Relaxed point defects in Ag12Au17 (I-43m)

Each is one defect in a periodic cell, named by the atoms that it adds and removes. Nearby atoms may have rearranged, and its site needn't be the most stable one. Unless it was free, the lattice is the bulk crystal's, which may come from another functional.

One Ag vacancy (Ag23Au34), relaxed in r2SCAN:
57
Lattice="0 0 -10.1006 0 10.1006 0 10.1006 0 0" pbc="T T T"
Au 2.696 2.696 -9.594
Ag 5.459 3.471 -8.972
Au 8.176 4.22 -9.012
Ag 3.471 5.459 -8.972
Au 6.204 6.204 -8.961
Au 4.22 8.176 -9.012
Ag 8.955 6.992 -8.941
Ag 6.992 8.955 -8.941
Au 4.885 0.775 -8.55
Au 0.775 4.885 -8.55
Au 7.604 1.617 -8.183
Au 1.617 7.604 -8.183
Ag 2.147 0.21 -8.134
Ag 0.21 2.147 -8.134
Ag 9.493 9.493 -7.501
Au 3.07 3.07 -6.833
Au 5.141 5.141 -6.484
Au 7.214 7.214 -6.513
Ag 7.891 4.454 -6.243
Au 9.908 6.638 -6.217
Ag 4.454 7.891 -6.243
Au 6.638 9.908 -6.217
Ag 5.827 2.47 -6.124
Ag 2.47 5.827 -6.124
Au 3.851 0.459 -5.934
Au 0.459 3.851 -5.934
Au 8.735 1.684 -5.583
Au 1.684 8.735 -5.583
Au 1.412 1.412 -4.872
Au 9.009 9.009 -4.728
Au 6.2 4.235 -3.953
Au 4.235 6.2 -3.953
Ag 8.311 6.361 -3.933
Ag 6.361 8.311 -3.933
Ag 4.104 2.172 -3.794
Ag 2.172 4.104 -3.794
Au 6.61 1.105 -3.542
Au 9.091 3.748 -3.531
Au 1.105 6.61 -3.542
Au 3.748 9.091 -3.531
Ag 9.305 1.087 -2.877
Ag 1.087 9.305 -2.877
Au 1.906 1.906 -2.067
Ag 4.299 4.299 -1.673
Ag 6.334 6.334 -1.733
Au 8.43 8.43 -1.718
Au 7.041 3.541 -1.439
Au 3.541 7.041 -1.439
Au 9.034 5.604 -1.347
Au 5.604 9.034 -1.347
Au 4.882 1.649 -1.145
Au 1.649 4.882 -1.145
Ag 7.557 0.884 -0.747
Ag 9.784 2.87 -0.733
Ag 0.884 7.557 -0.747
Ag 2.87 9.784 -0.733
Au 0.091 0.091 -0.123
